Relaxed point defects in YIrO3 (Pnma)

Each is one defect in a periodic cell, named by the atoms that it adds and removes. Nearby atoms may have rearranged, and its site needn't be the most stable one. Unless it was free, the lattice is the bulk crystal's, which may come from another functional.

One Y vacancy (Ir16O48Y15, charge -3), loosely relaxed in r2SCAN:
79
Lattice="0 0 10.424 -5.8492 -7.5668 5.212 5.8492 -7.5668 5.212" pbc="T T T"
O 0.34 -1.917 3.342
O 1.814 -4.268 3.479
O -1.125 -4.297 4.291
Y 0.493 -5.675 5.053
Ir -2.904 -7.571 5.225
Ir 2.9 -7.537 5.219
Ir -2.904 -3.779 5.225
Ir 2.9 -3.813 5.219
Y -0.475 -1.732 5.386
O 1.038 -7.98 6.042
O -3.264 -5.675 5.987
O 2.571 -5.675 6.04
O 1.038 -3.371 6.042
O -4.747 -8.041 6.078
O -1.735 -8.184 6.844
O -1.736 -3.169 6.846
O 4.01 -8.002 6.935
O -0.46 -5.676 7.066
Y -3.434 -9.471 7.625
Y 2.414 -9.396 7.655
Ir 0.025 -11.373 7.835
Ir -5.833 -7.576 7.831
Ir -0.015 -7.56 7.797
Ir -0.014 -3.792 7.797
Y -2.518 -5.674 8.081
Y 3.558 -5.676 8.118
O 0.347 -9.435 8.576
O -3.929 -7.308 8.576
O 0.347 -1.916 8.576
O 1.826 -7.083 8.689
O 1.829 -4.264 8.688
O 1.823 -11.841 8.752
O -1.123 -7.101 9.511
O -1.124 -4.248 9.512
O -1.104 -11.823 9.563
O 4.773 -7.171 9.555
O -2.597 -9.488 9.678
O 3.283 -9.474 9.68
Y 0.519 -13.242 10.245
Y 0.485 -5.674 10.206
Ir -2.966 -7.555 10.398
Ir 2.926 -7.574 10.404
Y -0.541 -9.471 10.608
Y -0.541 -1.878 10.608
O -3.201 -5.675 11.122
O 2.556 -5.675 11.117
O 1.102 -10.877 11.29
O 1.067 -8.018 11.29
O 1.067 -3.333 11.29
O -4.63 -8.162 11.456
O -1.839 -10.914 12.144
O -1.858 -8.032 12.146
O -1.857 -3.316 12.144
O 4.003 -7.952 12.174
O -0.298 -13.242 12.299
O -0.353 -5.675 12.256
Y 2.415 -9.445 12.837
Y -3.436 -9.522 12.866
Ir 0.015 -11.34 13.043
Ir -0.021 -7.556 13.024
Ir -5.825 -7.546 13.048
Ir -0.022 -3.794 13.024
Y -2.462 -5.675 13.131
Y 3.468 -5.675 13.154
O 1.92 -11.608 13.788
O 0.339 -9.433 13.766
O 1.815 -7.084 13.902
O -4.027 -7.073 13.964
O -1.126 -7.05 14.713
O -1.077 -11.749 14.766
O 4.745 -7.094 14.776
O -2.566 -9.444 14.892
O 3.252 -9.429 14.89
Ir 2.882 -11.363 15.611
Ir -2.923 -11.343 15.616
Y -0.475 -9.619 15.81
O 1.219 -10.756 16.668
O -1.847 -10.968 17.387
O -0.338 -13.243 17.579

One Y vacancy (Ir16O48Y15, charge -2, atomic moments summing to 1 μB), loosely relaxed in r2SCAN:
79
Lattice="0 0 10.424 -5.8492 -7.5668 5.212 5.8492 -7.5668 5.212" pbc="T T T"
O 0.339 -1.919 3.337
O 1.808 -4.265 3.482
O -1.13 -4.301 4.283
Y 0.487 -5.675 5.052
Ir -2.905 -7.572 5.223
Ir 2.904 -7.544 5.217
Ir -2.905 -3.778 5.224
Ir 2.904 -3.807 5.217
Y -0.476 -1.734 5.379
O 1.042 -7.978 6.046
O -3.261 -5.675 5.979
O 2.587 -5.675 6.015
O 1.043 -3.374 6.047
O -4.738 -8.044 6.089
O -1.738 -8.183 6.841
O -1.739 -3.169 6.843
O 4.02 -8.001 6.931
O -0.447 -5.676 7.082
Y -3.43 -9.477 7.633
Y 2.427 -9.389 7.659
Ir -5.83 -7.575 7.838
Ir -0.018 -7.566 7.795
Ir -0.018 -3.785 7.796
Y -2.519 -5.674 8.06
Y 3.555 -5.676 8.118
O 0.34 -9.451 8.551
O -3.93 -7.303 8.589
O 0.34 -1.899 8.552
O 1.821 -11.842 8.748
O 1.825 -7.09 8.687
O 1.827 -4.257 8.686
O -1.13 -7.108 9.508
O -1.13 -4.24 9.509
O -1.095 -11.806 9.561
O 4.773 -7.168 9.557
O -2.607 -9.464 9.707
O 3.283 -9.475 9.683
Y 0.488 -5.674 10.203
Y 0.52 -13.242 10.26
Ir 2.925 -7.575 10.404
Ir -2.973 -7.534 10.405
Y -0.523 -9.474 10.606
Y -0.523 -1.876 10.606
O -3.242 -5.675 11.104
O 2.556 -5.675 11.112
O 1.11 -10.874 11.301
O 1.068 -8.015 11.288
O 1.068 -3.336 11.288
O -4.629 -8.157 11.466
O -1.828 -10.914 12.141
O -1.858 -8.033 12.132
O -1.857 -3.317 12.131
O 4.002 -7.939 12.176
O -0.365 -5.675 12.248
O -0.29 -13.242 12.312
Y 2.419 -9.44 12.845
Y -3.422 -9.528 12.871
Ir 0.019 -11.342 13.049
Ir -0.025 -7.555 13.017
Ir -0.025 -3.795 13.017
Y 3.443 -5.676 13.149
Y -2.457 -5.675 13.152
O 1.918 -11.613 13.802
O 0.338 -9.431 13.761
O 1.809 -7.087 13.905
O -4.028 -7.072 13.961
O -1.131 -7.047 14.706
O -1.076 -11.75 14.768
O 4.754 -7.11 14.774
O 3.243 -9.453 14.919
O -2.566 -9.443 14.895
Ir 2.875 -11.383 15.617
Ir -2.924 -11.342 15.616
Y -0.476 -9.617 15.803
O 1.22 -10.761 16.678
O -1.848 -10.981 17.389
O -0.325 -13.242 17.59
Ir 0.023 -15.1 18.253
Ir 0.022 -11.385 18.253

One Ir vacancy (Ir15O48Y16, charge -3), loosely relaxed in r2SCAN:
79
Lattice="0 0 10.424 -5.8492 -7.5668 5.212 5.8492 -7.5668 5.212" pbc="T T T"
O 0.247 -1.944 3.182
O 1.799 -4.332 3.525
O -1.125 -4.293 4.29
Y 0.522 -5.665 5.023
Ir -2.924 -3.782 5.208
Y -0.494 -1.794 5.179
O -3.204 -5.684 5.915
O -4.668 -7.934 6.021
O 2.586 -5.67 5.97
O 1.065 -7.994 6.071
O 1.081 -3.27 6.074
O -1.821 -7.983 6.896
O 3.923 -7.952 6.865
O -1.785 -3.211 6.879
O -0.351 -5.663 7.072
Y 2.44 -9.412 7.638
Y -3.578 -9.246 7.637
Ir 0 -7.566 7.814
Ir 0.001 -3.761 7.813
Y 3.579 -5.884 7.993
Y -2.439 -5.719 7.989
O 0.352 -9.468 8.558
O 0.315 -1.888 8.627
O 1.786 -11.919 8.749
O 1.821 -7.146 8.733
O 1.869 -4.289 8.672
O -3.922 -7.178 8.764
O -1.165 -4.346 9.454
O -1.081 -11.862 9.554
O 4.669 -7.195 9.608
O -1.062 -7.138 9.561
O -2.585 -9.461 9.659
O 3.205 -9.445 9.713
Y 0.515 -5.642 10.193
Ir -2.924 -11.349 10.421
Ir -2.924 -3.782 10.42
Y 0.494 -13.335 10.451
Ir -2.878 -7.573 10.459
Ir 2.884 -7.556 10.497
Y -0.521 -9.465 10.606
Y -0.493 -1.689 10.787
O -3.308 -5.67 11.151
O 2.534 -5.651 11.203
O 1.124 -10.84 11.337
O -4.767 -7.993 11.275
O 1.043 -8.037 11.307
O 1.091 -3.278 11.3
O -1.798 -10.798 12.104
O -1.803 -3.284 12.121
O -1.832 -8.045 12.219
O 3.966 -7.917 12.238
O -0.392 -5.725 12.202
O -0.247 -13.187 12.447
Y -3.471 -9.464 12.847
Y 2.429 -9.415 12.87
Ir 0 -7.566 13.026
Ir 5.849 -7.566 13.026
Ir 0.005 -3.846 12.998
Ir -0.004 -11.284 13.055
Y -2.427 -5.718 13.183
Y 3.472 -5.667 13.205
O -3.966 -7.214 13.813
O 1.832 -7.084 13.833
O 1.805 -11.846 13.932
O 0.393 -9.406 13.852
O -1.04 -7.097 14.749
O -1.09 -11.852 14.753
O 4.768 -7.136 14.778
O -2.534 -9.479 14.85
O 3.31 -9.46 14.902
Y 0.494 -13.441 15.267
Ir -2.924 -11.348 15.633
Ir -2.883 -7.574 15.554
Ir 2.878 -7.557 15.593
Y -0.514 -9.486 15.86
O 1.166 -10.784 16.598
O -0.314 -13.243 17.427
O -1.867 -10.84 17.381
Ir 0 -11.369 18.239

One interstitial O atom (Ir16O49Y16, charge -2), loosely relaxed in r2SCAN:
81
Lattice="0 0 10.424 -5.8492 -7.5668 5.212 5.8492 -7.5668 5.212" pbc="T T T"
Ir 0.021 -3.807 2.658
O 0.476 -1.889 3.398
O 1.819 -4.388 3.536
O -1.081 -4.521 4.267
Y 0.544 -5.817 5.04
Ir -2.737 -3.584 5.057
Ir -2.937 -7.519 5.276
Y -0.351 -1.892 5.457
O 2.599 -5.694 5.946
O -3.253 -5.528 5.853
O 1.143 -8.056 6.1
O -4.733 -8.036 6.174
O 1.182 -3.316 6.156
O 4.061 -8.04 6.924
O -1.771 -3.29 6.897
O -1.854 -8.006 6.971
O -0.328 -5.641 7.068
Y 2.416 -9.457 7.608
Y -3.385 -9.46 7.688
Ir -0.014 -7.545 7.786
Ir 0.024 -3.766 7.837
Ir -5.826 -7.54 7.868
Y -2.449 -5.546 7.894
Y 3.373 -5.672 8.017
O 0.299 -9.459 8.458
O 1.876 -11.702 8.629
O 1.876 -7.214 8.629
O 0.377 -1.892 8.604
O -4.029 -6.96 8.75
O 1.783 -4.308 8.785
O -1.236 -12.012 9.339
O -1.241 -6.898 9.333
O 3.756 -9.461 9.351
O 4.773 -6.825 9.478
O -1.05 -4.157 9.571
O -2.506 -9.457 9.717
Y 0.472 -13.192 10.273
Ir 3.114 -7.769 10.267
Y 0.47 -5.721 10.274
Ir -2.894 -11.382 10.418
Ir -2.893 -7.533 10.42
Ir -2.885 -3.771 10.419
Ir 2.911 -3.833 10.488
Y -0.349 -9.461 10.567
Y -0.459 -1.891 10.668
O 1.93 -9.443 10.829
O 2.596 -5.826 11.066
O -3.251 -5.654 11.159
O 0.568 -11.27 11.269
O 0.536 -7.64 11.261
O -4.662 -8.042 11.373
O 1.112 -3.32 11.385
O 4.08 -8.069 12.105
O -1.789 -3.305 12.136
O -1.946 -10.974 12.246
O -0.414 -13.286 12.331
O -1.958 -7.928 12.26
O -0.416 -5.626 12.335
Y -3.412 -9.461 12.932
Y 2.376 -9.463 12.939
Ir -5.825 -7.585 13.049
Ir -0.143 -11.392 13.096
Ir -0.146 -7.523 13.097
Y 3.401 -5.804 13.107
Y -2.479 -5.68 13.23
O 0.233 -9.458 13.738
O 1.839 -11.658 13.855
O 1.84 -7.26 13.851
O -4.074 -7.035 14.004
O 4.798 -7.187 14.781
O 3.354 -9.457 14.938
O -1.037 -11.61 14.979
O -2.665 -9.459 15.029
O -1.034 -7.306 14.984
Y 0.544 -13.097 15.464
Ir 2.964 -7.577 15.63
Y -0.528 -9.458 15.841
O 1.143 -10.861 16.525
O -1.852 -10.913 17.394
O -0.328 -13.277 17.493
Ir -0.013 -11.372 18.21

One interstitial O atom (Ir16O49Y16, charge -1, atomic moments summing to 1 μB), loosely relaxed in r2SCAN:
81
Lattice="0 0 10.424 -5.8492 -7.5668 5.212 5.8492 -7.5668 5.212" pbc="T T T"
Ir 0.003 -3.788 2.666
O 0.444 -1.882 3.395
O 1.819 -4.341 3.524
O -1.13 -4.379 4.325
Y 0.527 -5.752 5.042
Ir 2.946 -7.57 5.225
Ir -2.931 -7.541 5.257
Y -0.392 -1.916 5.456
O 2.585 -5.682 5.941
O -3.243 -5.579 5.876
O 1.119 -8.04 6.099
O 1.158 -3.333 6.137
O -4.732 -8.04 6.157
O 4.058 -8.039 6.93
O -1.815 -3.287 6.93
O -1.847 -8.017 6.962
O -0.334 -5.652 7.074
Y 2.407 -9.447 7.609
Y -3.389 -9.464 7.696
Ir -0.013 -7.554 7.799
Ir 0.01 -3.772 7.833
Ir -5.824 -7.544 7.858
Y -2.439 -5.578 7.93
Y 3.392 -5.66 8
O 0.307 -9.463 8.499
O 1.877 -7.19 8.629
O 0.372 -1.895 8.589
O 1.858 -11.731 8.651
O -4.024 -6.995 8.74
O 1.795 -4.284 8.747
O -1.214 -12.003 9.376
O 3.657 -9.489 9.42
O -1.219 -6.922 9.375
O 4.769 -6.862 9.47
O -1.056 -4.158 9.582
O -2.493 -9.459 9.711
Y 0.47 -13.28 10.244
Ir 2.973 -11.208 10.35
Ir 3.096 -7.728 10.276
Y 0.486 -5.694 10.263
Ir -2.897 -11.372 10.414
Ir -2.901 -7.549 10.422
Ir -2.897 -3.782 10.444
Ir 2.922 -3.823 10.458
Y -0.356 -9.467 10.611
Y -0.454 -1.904 10.661
O 1.896 -9.406 10.906
O 2.618 -5.801 11.056
O 0.718 -11.325 11.202
O -3.262 -5.67 11.166
O -4.693 -8.045 11.344
O 0.606 -7.631 11.258
O 1.12 -3.349 11.388
O 4.074 -8.051 12.105
O -1.881 -10.946 12.191
O -1.923 -7.953 12.23
O -1.804 -3.309 12.153
O -0.394 -13.277 12.317
O -0.41 -5.622 12.34
Y -3.411 -9.469 12.898
Ir -0.066 -11.376 13.035
Y 2.429 -9.422 13.01
Ir -5.829 -7.588 13.035
Ir -0.116 -7.521 13.08
Y 3.404 -5.769 13.115
Y -2.465 -5.689 13.221
O 0.262 -9.45 13.732
O 1.849 -11.691 13.877
O 1.835 -7.206 13.874
O -4.051 -7.07 13.971
O 4.779 -7.207 14.772
O -1.042 -11.635 14.873
O -1.053 -7.231 14.929
O -2.645 -9.461 14.989
O 3.35 -9.462 15.001
Y 0.537 -13.125 15.46
Y -0.523 -9.452 15.825
O 1.125 -10.867 16.53
O -1.845 -10.915 17.373
O -0.329 -13.272 17.49
Ir -0.014 -11.37 18.223

One interstitial Y atom (Ir16O48Y17, charge +3), loosely relaxed in r2SCAN:
81
Lattice="0 0 10.424 -5.8492 -7.5668 5.212 5.8492 -7.5668 5.212" pbc="T T T"
O 0.366 -1.89 3.199
O 1.781 -4.356 3.491
O -1.122 -4.251 4.342
Y 0.47 -5.72 5.004
Ir 2.885 -3.792 5.153
Y -0.484 -1.885 5.21
Ir 2.891 -7.492 5.278
O -3.303 -5.672 5.855
O 2.532 -5.607 5.915
O 1.088 -3.306 6.047
O 1.064 -7.964 6.088
O -4.669 -7.981 6.169
O -1.833 -3.277 6.806
O -1.842 -7.991 6.882
O 3.966 -7.888 7.039
O -0.377 -5.635 7.047
Y -3.369 -9.473 7.561
Y 2.38 -9.451 7.568
Ir -0.046 -7.515 7.783
Ir 0.077 -3.796 7.769
Y -2.498 -5.6 7.896
Y 3.408 -5.664 7.95
O 0.308 -9.46 8.438
O 1.852 -4.214 8.643
O 0.448 -1.898 8.642
O 1.739 -11.94 8.695
O 1.762 -7.023 8.67
O -4.093 -6.927 8.737
O -1.223 -11.99 9.414
O -1.233 -6.919 9.404
O -2.679 -9.458 9.595
O 3.232 -9.459 9.609
O 4.73 -7.106 9.568
O -1.022 -3.944 9.599
Y 0.453 -13.312 10.203
Y 0.454 -5.621 10.195
Ir 2.867 -11.365 10.326
Ir 2.863 -7.556 10.333
Y -0.673 -9.474 10.395
Ir -2.967 -7.555 10.361
Ir -2.958 -3.865 10.484
O 0.933 -10.995 11.093
O 0.925 -7.924 11.087
O -3.315 -5.747 11.134
O 2.544 -5.68 11.07
Y -0.396 -1.888 11.095
O -4.76 -8.052 11.266
O 1.175 -3.368 11.372
O -1.81 -8.075 12.025
O -1.835 -10.909 12.072
O 3.977 -8.032 12.07
O -0.353 -13.208 12.265
Y 1.914 -9.458 12.288
O -0.365 -5.706 12.257
O -1.905 -3.481 12.259
Y -3.367 -9.462 12.814
Ir -0.026 -11.337 12.966
Ir -5.773 -7.566 12.991
Ir -0.042 -7.578 12.959
Ir -0.013 -3.872 13.046
Ir -0.005 -15.04 13.056
Y 3.346 -5.744 13.113
Y -2.444 -5.687 13.167
O 0.272 -9.453 13.734
Y 4.181 -9.474 13.743
O 1.923 -11.532 13.799
O -3.967 -7.193 13.823
O 1.855 -7.266 13.85
O -1.097 -11.789 14.675
O -1.098 -7.136 14.679
O 4.828 -7.422 14.817
O -2.556 -9.46 14.884
Y 0.458 -13.188 15.458
Ir -2.914 -11.356 15.583
O 3.249 -9.462 15.618
Ir -2.915 -7.564 15.582
Y -0.503 -9.453 15.801
O 1.062 -10.96 16.505
O -1.817 -10.906 17.286
O -0.378 -13.289 17.492
Ir -0.039 -11.405 18.21

One interstitial Y atom (Ir16O48Y17, charge +2, atomic moments summing to 1 μB), loosely relaxed in r2SCAN:
81
Lattice="0 0 10.424 -5.8492 -7.5668 5.212 5.8492 -7.5668 5.212" pbc="T T T"
O 0.368 -1.891 3.223
O 1.788 -4.368 3.487
O -1.132 -4.25 4.341
Y 0.473 -5.706 5.01
Ir 2.893 -3.795 5.144
Y -0.501 -1.884 5.235
Ir 2.885 -7.49 5.283
O -3.304 -5.67 5.865
O 2.533 -5.602 5.923
O 1.096 -3.303 6.023
O 1.046 -7.967 6.094
O -4.671 -7.981 6.162
O -1.883 -3.272 6.786
O -1.842 -8.003 6.912
O 3.975 -7.902 7.039
O -0.384 -5.632 7.039
Y -3.377 -9.471 7.557
Y 2.371 -9.444 7.555
Ir -0.054 -7.509 7.786
Ir 0.098 -3.798 7.774
Y -2.49 -5.567 7.901
Y 3.418 -5.668 7.956
O 0.312 -9.459 8.444
O 1.751 -7.002 8.647
O 1.723 -11.969 8.683
O -4.084 -6.915 8.731
O 1.903 -4.204 8.669
O 0.467 -1.9 8.655
O -1.221 -12.02 9.415
O -1.23 -6.887 9.403
O -2.669 -9.458 9.582
O 3.214 -9.459 9.596
O 4.72 -7.107 9.566
O -1.034 -3.934 9.6
Y 0.462 -13.342 10.193
Y 0.465 -5.594 10.182
Ir 2.843 -11.362 10.316
Ir 2.838 -7.557 10.32
Y -0.672 -9.479 10.393
Ir -2.957 -7.552 10.35
Ir -2.965 -3.864 10.492
O 0.919 -10.991 11.091
O 0.905 -7.925 11.08
O -3.311 -5.75 11.142
O 2.544 -5.683 11.082
Y -0.407 -1.889 11.086
O -4.75 -8.052 11.242
O 1.173 -3.371 11.365
O -1.807 -8.086 12.012
O 3.928 -8.043 12.046
O -1.837 -10.914 12.07
O -0.364 -5.699 12.247
O -0.347 -13.213 12.261
Y 1.91 -9.449 12.298
O -1.9 -3.464 12.263
Y -3.37 -9.464 12.813
Ir -0.028 -11.339 12.966
Ir -5.753 -7.567 12.997
Ir -0.05 -7.574 12.955
Ir -0.01 -3.868 13.049
Ir 0 -15.044 13.058
Y 3.354 -5.776 13.119
Y -2.437 -5.678 13.176
O 0.254 -9.451 13.731
Y 4.202 -9.475 13.714
O 1.918 -11.516 13.803
O 1.849 -7.285 13.848
O -3.911 -7.21 13.841
O -1.078 -11.792 14.689
O -1.085 -7.129 14.686
O 4.817 -7.432 14.817
O -2.547 -9.462 14.885
Y 0.461 -13.209 15.468
Ir -2.891 -11.358 15.601
O 3.24 -9.461 15.587
Ir -2.893 -7.563 15.598
Y -0.508 -9.454 15.809
O 1.051 -10.95 16.52
O -1.81 -10.886 17.315
O -0.384 -13.293 17.489
Ir -0.045 -11.409 18.216

One interstitial Ir atom (Ir17O48Y16, charge +3), loosely relaxed in r2SCAN:
81
Lattice="0 0 10.424 -5.8492 -7.5668 5.212 5.8492 -7.5668 5.212" pbc="T T T"
Ir -0.02 -0.036 2.575
O 0.332 -1.929 3.259
O 1.839 -4.233 3.399
O -1.087 -4.222 4.242
Y 0.683 -5.697 4.751
Ir 2.919 -3.781 5.172
Ir -2.892 -7.596 5.251
Ir -2.898 -3.773 5.259
Y -0.455 -1.824 5.289
O 2.686 -5.686 5.849
O 1.053 -8.033 6.035
O -3.375 -5.687 5.994
O 1.092 -3.273 6.088
O -4.67 -8.133 6.154
Ir -1.454 -5.686 6.447
O -1.706 -8.375 6.807
O -1.722 -3.006 6.83
O 3.989 -8.006 6.899
O 0.374 -5.679 7.061
Y -3.421 -9.593 7.639
Y 2.407 -9.397 7.646
Ir -0.043 -7.569 7.756
Ir -0.039 -3.798 7.766
Ir 0.004 -11.335 7.864
Y 3.391 -5.685 7.92
Ir 0.008 -0.031 7.859
O 0.239 -9.411 8.517
O 0.243 -1.954 8.515
Y -2.642 -5.681 8.639
O 1.806 -7.172 8.664
O 1.816 -4.187 8.66
O 1.802 -11.834 8.819
O -4.141 -7.198 8.798
O -1.113 -11.816 9.545
O 4.725 -7.144 9.493
O -1.097 -7.181 9.573
O -1.101 -4.199 9.573
O -2.598 -9.468 9.695
O 3.223 -9.507 9.714
Y 0.414 -13.256 10.27
Y 0.502 -5.683 10.26
Ir 2.916 -7.586 10.394
Ir 2.921 -3.783 10.393
Ir -2.953 -7.645 10.482
Y -0.509 -9.462 10.62
Y -0.509 -1.902 10.615
O -3.325 -5.688 11.141
O 2.601 -5.684 11.064
O 1.084 -7.989 11.242
O 1.081 -3.39 11.23
O 1.165 -10.823 11.366
O -4.761 -8.028 11.357
O -1.845 -10.898 12.096
O -1.852 -8.063 12.169
O 4.003 -7.845 12.161
O -0.409 -5.683 12.243
O -1.846 -3.286 12.169
O -0.359 -13.251 12.325
Y 2.425 -9.328 12.85
Y -3.442 -9.511 12.854
Ir -0.025 -11.338 13.011
Ir -0.025 -7.572 12.958
Ir -0.021 -3.792 12.956
Y 3.467 -5.683 13.129
Y -2.465 -5.666 13.184
O 0.333 -9.44 13.688
O 1.846 -7.144 13.816
O -4.04 -7.105 14.021
O 1.646 -11.809 14.081
O -1.141 -7.064 14.611
O -1.103 -11.794 14.735
O 4.77 -7.182 14.788
O 3.243 -9.475 14.908
O -2.609 -9.431 14.919
Y 0.395 -13.29 15.529
Ir 2.922 -7.589 15.593
Ir 2.895 -11.297 15.702
Y -0.444 -9.584 15.719
O 1.14 -10.837 16.632
O -1.849 -11.09 17.375
O -0.238 -13.248 17.623

One interstitial Ir atom (Ir17O48Y16, charge +2, atomic moments summing to 1 μB), loosely relaxed in r2SCAN:
81
Lattice="0 0 10.424 -5.8492 -7.5668 5.212 5.8492 -7.5668 5.212" pbc="T T T"
Ir -0.022 -0.037 2.574
O 0.332 -1.931 3.261
O 1.831 -4.237 3.406
O -1.087 -4.22 4.239
Y 0.672 -5.697 4.786
Ir -2.889 -7.611 5.247
Ir 2.92 -3.779 5.172
Ir -2.896 -3.757 5.253
Y -0.466 -1.814 5.29
O 2.693 -5.686 5.847
O 1.054 -8.052 6.031
O -3.381 -5.686 5.981
O 1.091 -3.256 6.079
O -4.675 -8.137 6.152
Ir -1.44 -5.686 6.459
O -1.71 -8.395 6.812
O -1.724 -2.983 6.829
O 3.987 -8.008 6.898
O 0.396 -5.677 7.096
Y -3.424 -9.6 7.63
Y 2.397 -9.401 7.643
Ir -0.05 -7.604 7.759
Ir -0.045 -3.763 7.766
Ir 0.007 -11.349 7.866
Y 3.381 -5.682 7.922
Ir 0.008 -0.018 7.861
O 0.28 -9.441 8.548
O 0.28 -1.925 8.545
Y -2.631 -5.684 8.623
O 1.804 -7.171 8.668
O 1.813 -4.186 8.665
O 1.806 -11.835 8.81
O -4.14 -7.195 8.793
O 4.725 -7.133 9.492
O -1.106 -11.816 9.556
O -1.099 -7.19 9.57
O -1.104 -4.189 9.569
O -2.599 -9.466 9.689
O 3.237 -9.488 9.691
Y 0.509 -5.682 10.23
Y 0.434 -13.257 10.271
Ir 2.915 -7.578 10.394
Ir 2.919 -3.791 10.396
Ir -2.956 -7.642 10.48
Y -0.509 -9.464 10.621
Y -0.511 -1.903 10.617
O 2.582 -5.684 11.088
O 1.085 -7.993 11.239
O -3.321 -5.688 11.152
O 1.078 -3.389 11.228
O 1.16 -10.817 11.365
O -4.77 -8.013 11.352
O -1.85 -10.902 12.101
O -1.853 -8.064 12.165
O 3.996 -7.833 12.171
O -0.408 -5.683 12.226
O -1.849 -3.289 12.166
O -0.365 -13.251 12.323
Y 2.423 -9.321 12.839
Y -3.449 -9.506 12.855
Ir -0.025 -11.337 13.011
Ir -0.027 -7.569 12.954
Ir -0.024 -3.796 12.954
Y 3.463 -5.683 13.142
Y -2.457 -5.667 13.199
O 0.333 -9.438 13.691
O 1.838 -7.14 13.822
O -4.033 -7.107 14.01
O 1.653 -11.809 14.071
O -1.134 -7.074 14.614
O -1.104 -11.802 14.734
O 4.773 -7.175 14.794
O 3.243 -9.478 14.901
O -2.598 -9.448 14.899
Y 0.406 -13.286 15.52
Ir 2.921 -7.592 15.591
Ir 2.893 -11.3 15.7
Y -0.456 -9.588 15.721
O 1.128 -10.855 16.622
O -1.857 -11.101 17.388
O -0.263 -13.248 17.596

O in place of one Y atom (Ir16O49Y15, charge -1), loosely relaxed in r2SCAN:
80
Lattice="0 0 10.424 -5.8492 -7.5668 5.212 5.8492 -7.5668 5.212" pbc="T T T"
O 0.343 -1.924 3.309
O 1.804 -4.281 3.47
O -1.144 -4.307 4.265
Y 0.48 -5.676 5.052
Ir -2.909 -7.574 5.22
Ir 2.907 -7.544 5.203
Ir -2.91 -3.778 5.22
Ir 2.906 -3.81 5.201
Y -0.466 -1.751 5.352
O 1.031 -7.946 6.021
O -3.258 -5.676 5.976
O 2.596 -5.677 5.985
O 1.033 -3.408 6.022
O -4.729 -8.052 6.1
O -1.737 -8.196 6.828
O -1.738 -3.158 6.829
O 4.021 -7.967 6.92
O -0.448 -5.677 7.083
Y -3.417 -9.489 7.633
Y 2.435 -9.351 7.662
Ir -5.823 -7.572 7.837
Ir -0.024 -7.571 7.785
Ir -0.025 -3.782 7.785
Y -2.519 -5.676 8.05
Y 3.534 -5.678 8.088
O 0.325 -9.458 8.562
O -3.927 -7.314 8.595
O 0.326 -1.896 8.562
O 1.809 -11.848 8.749
O 1.817 -7.094 8.677
O 1.819 -4.257 8.674
O -1.101 -11.838 9.526
O 4.746 -7.227 9.524
O -1.135 -7.108 9.5
O -1.136 -4.248 9.498
O -2.601 -9.456 9.711
O 3.274 -9.481 9.684
Y 0.484 -5.675 10.199
Y 0.521 -13.244 10.279
Ir 2.915 -7.58 10.392
Ir -2.968 -7.538 10.408
Ir 2.914 -3.773 10.391
Y -0.518 -9.475 10.622
Y -0.518 -1.874 10.621
O -3.249 -5.676 11.077
O 2.576 -5.676 11.105
O 1.117 -10.872 11.31
O 1.067 -8.004 11.279
O 1.064 -3.353 11.276
O -4.601 -8.212 11.468
O -1.825 -10.949 12.127
O -1.844 -8.071 12.113
O -1.844 -3.281 12.112
O 3.996 -7.902 12.17
O -0.387 -5.676 12.235
O -0.279 -13.244 12.333
Y 2.431 -9.433 12.846
Y -3.413 -9.569 12.873
Ir 0.025 -11.348 13.048
Ir -5.815 -7.572 13.023
Ir -0.029 -7.551 13.004
Ir -0.031 -3.802 13.004
Y -2.452 -5.676 13.186
Y 3.422 -5.678 13.158
O 0.342 -9.429 13.733
O 1.921 -11.604 13.807
O 1.807 -7.075 13.894
O -4.039 -7.071 13.962
O -1.104 -11.692 14.736
O 4.753 -7.094 14.745
O -1.146 -7.042 14.686
O 3.247 -9.465 14.925
O -2.574 -9.439 14.896
Ir 2.881 -11.382 15.619
Y -0.466 -9.605 15.776
O 0.311 -13.246 16.15
O 1.248 -10.709 16.68
O -1.854 -11.021 17.382
O -0.143 -13.244 17.469
Ir 0.033 -11.348 18.235
